Relaxed point defects in YAl4N5 (P63mc)

Each is one defect in a periodic cell, named by the atoms that it adds and removes. Nearby atoms may have rearranged, and its site needn't be the most stable one. Unless it was free, the lattice is the bulk crystal's, which may come from another functional.

One N vacancy (Al72N89Y18, net moment 1 μB), relaxed in r2SCAN:
179
Lattice="-9.561 0 0 4.7805 -8.2801 0 0 0 26.0805" pbc="T T T"
N -3.165 -7.373 1.696
N 0 -7.359 1.692
N 3.165 -7.373 1.696
N -4.78 -4.574 1.696
N -1.595 -4.601 1.674
N 1.595 -4.601 1.674
N -6.375 -1.841 1.692
N -3.186 -1.841 1.692
N 0 -1.838 1.674
Al -4.78 -6.44 2.326
Al -1.594 -6.439 2.371
Al 1.594 -6.439 2.371
Al -6.375 -3.681 2.371
Al -3.186 -3.681 2.371
Al 0 -3.68 2.363
Al -7.969 -0.92 2.371
Al -4.78 -0.92 2.383
Al -1.592 -0.92 2.371
N -4.78 -6.44 4.214
N -1.592 -6.437 4.24
N 1.592 -6.437 4.24
N -6.377 -3.68 4.24
N -3.184 -3.68 4.24
N 0 -3.68 4.233
N -7.969 -0.923 4.24
N -4.78 -0.92 4.246
N -1.592 -0.923 4.24
Al -3.191 -7.358 4.834
Al 0 -7.357 4.845
Al 3.191 -7.358 4.834
Al -4.78 -4.605 4.834
Al -1.593 -4.6 4.844
Al 1.593 -4.6 4.844
Al -6.376 -1.841 4.845
Al -3.185 -1.841 4.845
Al 0 -1.841 4.844
N -3.188 -7.359 6.71
N 0 -7.36 6.717
N 3.188 -7.359 6.71
N -4.78 -4.602 6.71
N -1.592 -4.599 6.717
N 1.592 -4.599 6.717
N -6.374 -1.84 6.717
N -3.187 -1.84 6.717
N 0 -1.841 6.717
Al -4.78 -6.44 7.323
Al -1.595 -6.44 7.324
Al 1.595 -6.44 7.324
Al -6.373 -3.681 7.324
Al -3.188 -3.681 7.324
Al 0 -3.68 7.328
Al -7.968 -0.919 7.324
Al -4.78 -0.92 7.326
Al -1.593 -0.919 7.324
N -4.78 -6.44 9.197
N -1.594 -6.44 9.197
N 1.594 -6.44 9.197
N -6.373 -3.68 9.197
N -3.187 -3.68 9.197
N 0 -3.68 9.199
N -7.968 -0.919 9.197
N -4.78 -0.92 9.198
N -1.593 -0.919 9.197
Al -3.187 -7.36 9.806
Al 0 -7.36 9.805
Al 3.187 -7.36 9.806
Al -4.78 -4.6 9.806
Al -1.594 -4.6 9.806
Al 1.594 -4.6 9.806
Al -6.374 -1.84 9.805
Al -3.187 -1.84 9.805
Al 0 -1.839 9.806
N -3.187 -7.36 11.671
N 0 -7.36 11.671
N 3.187 -7.36 11.671
N -4.78 -4.6 11.671
N -1.594 -4.6 11.672
N 1.594 -4.6 11.672
N -6.374 -1.84 11.671
N -3.187 -1.84 11.671
N 0 -1.84 11.672
Y -3.187 -5.52 12.749
Y 0 -5.52 12.749
Y 3.187 -5.52 12.749
Y -4.78 -2.76 12.748
Y -1.594 -2.76 12.749
Y 1.594 -2.76 12.749
Y -6.374 0 12.748
Y -3.187 0 12.748
Y 0 0 12.749
N -4.78 -6.44 14.742
N -1.593 -6.44 14.741
N 1.593 -6.44 14.741
N -6.374 -3.68 14.741
N -3.187 -3.68 14.741
N 0 -3.68 14.741
N -7.967 -0.92 14.741
N -4.78 -0.92 14.741
N -1.594 -0.92 14.741
Al -3.187 -7.36 15.423
Al 0 -7.361 15.423
Al 3.187 -7.36 15.423
Al -4.78 -4.6 15.423
Al -1.593 -4.6 15.423
Al 1.593 -4.6 15.423
Al -6.374 -1.84 15.423
Al -3.187 -1.84 15.423
Al 0 -1.84 15.423
N -3.186 -7.36 17.293
N 0 -7.361 17.293
N 3.186 -7.36 17.293
N -4.78 -4.599 17.293
N -1.594 -4.6 17.293
N 1.594 -4.6 17.293
N -6.373 -1.84 17.293
N -3.188 -1.84 17.293
N 0 -1.84 17.293
Al -4.78 -6.44 17.895
Al -1.593 -6.44 17.897
Al 1.593 -6.44 17.897
Al -6.374 -3.679 17.897
Al -3.187 -3.679 17.897
Al 0 -3.68 17.897
Al -7.967 -0.92 17.897
Al -4.78 -0.92 17.901
Al -1.594 -0.92 17.897
N -4.78 -6.44 19.767
N -1.593 -6.44 19.771
N 1.593 -6.44 19.771
N -6.374 -3.679 19.771
N -3.187 -3.679 19.771
N 0 -3.68 19.771
N -7.967 -0.92 19.771
N -4.78 -0.92 19.777
N -1.594 -0.92 19.771
Al -3.189 -7.359 20.377
Al 0 -7.359 20.386
Al 3.189 -7.359 20.377
Al -4.78 -4.602 20.377
Al -1.595 -4.601 20.379
Al 1.595 -4.601 20.379
Al -6.375 -1.84 20.386
Al -3.186 -1.84 20.386
Al 0 -1.839 20.379
N -3.185 -7.361 22.251
N 0 -7.357 22.262
N 3.185 -7.361 22.251
N -4.78 -4.598 22.251
N -1.595 -4.601 22.251
N 1.595 -4.601 22.251
N -6.377 -1.842 22.262
N -3.184 -1.842 22.262
N 0 -1.839 22.251
Al 0 -3.68 22.848
Al -4.78 -6.44 22.897
Al -1.598 -6.439 22.865
Al 1.598 -6.439 22.865
Al -6.373 -3.685 22.865
Al -3.188 -3.685 22.865
Al -7.971 -0.916 22.865
Al -4.78 -0.92 22.873
Al -1.59 -0.916 22.865
N -1.633 -6.447 24.733
N 1.633 -6.447 24.733
N -6.349 -3.711 24.733
N -3.212 -3.711 24.733
N 0 -3.68 24.708
N -7.982 -0.883 24.733
N -4.78 -0.92 24.735
N -1.579 -0.883 24.733
Y -4.78 -8.2 25.778
Y -6.304 -5.56 25.778
Y -3.257 -5.56 25.778
Y 0 -5.518 25.788
Y -4.78 -2.755 25.828
Y -1.592 -2.761 25.788
Y 1.592 -2.761 25.788
Y -6.37 -0.002 25.828
Y -3.191 -0.002 25.828
